Sr3HgSb2O9 (P-3m1)

Sr3HgSb2O9 was built from Sr3ZnSb2O9 (P-3m1; itself a constructed crystal) by replacing Zn by Hg.

Structure relaxed by HSE06 in the program VASP. Also run on that structure: HLE17 (VASP). Relaxed separately: r2SCAN (VASP) and the machine-learned potential PET-OMat-S.

Computing times, on virtual CPUs of a shared Intel Xeon server
Method | k-points | One run
HSE06 (VASP) | 2×2×2 | 7.4 min on 6 CPUs
r2SCAN (VASP) | 7×7×5 | 3.3 min on 8 CPUs
HLE17 (VASP) | 7×7×5 | 6.9 min on 6 CPUs
PET-OMat-S | n/a | under 1 s on 1 CPU
One run is the wall time to compute the 15-atom cell from scratch, at fixed geometry with those k-points, plus any analysis of its bands, orbitals and charges, which differs between methods. Semilocal runs correct the energies, forces and stresses of HSE06 (VASP) for a coarse k-mesh, and a single run's time leaves them out.

A machine-learned potential finds that this structure, once disturbed, distorts and gains at least 87 meV per atom. Spin-orbit coupling is left out of the properties listed below, though the crystal holds Hg and Sb. HLE17 is the meta-GGA TPSS with its exchange raised by a quarter and its correlation halved, for band gaps. The HSE06 k-mesh is coarse, which can put its gap about 0.1 eV off.

Band gap (eV): HSE06 gives 1.16, r2SCAN gives 0.23, HLE17 gives 0.44
Formation energy (eV/atom): HSE06 gives −1.910, r2SCAN gives −2.103
Volume per atom (Å³): HSE06 gives 14.10, r2SCAN gives 14.12, PET-OMat-S gives 14.66

In HSE06 the valence edge is mainly O p and Hg d; the conduction edge is mainly Sb s, Hg s and O s.

At 0 K, PET-OMat-S finds it unstable, with imaginary vibration at the zone centre (down to 178i cm⁻¹).

The crystal is trigonal (P-3m1). Its primitive cell in POSCAR format:
Sr3HgSb2O9
1.0
5.76 0 0
-2.88 4.9883 0
0 0 7.3606
O Hg Sr Sb
9 1 3 2
Direct
0.5 0 0
0 0.5 0
0.5 0.5 0
0.1718 0.8282 0.6983
0.8282 0.1718 0.3017
0.1718 0.3435 0.6983
0.8282 0.6565 0.3017
0.6565 0.8282 0.6983
0.3435 0.1718 0.3017
0 0 0.5
0 0 0
0.3333 0.6667 0.3291
0.6667 0.3333 0.6709
0.3333 0.6667 0.8391
0.6667 0.3333 0.1609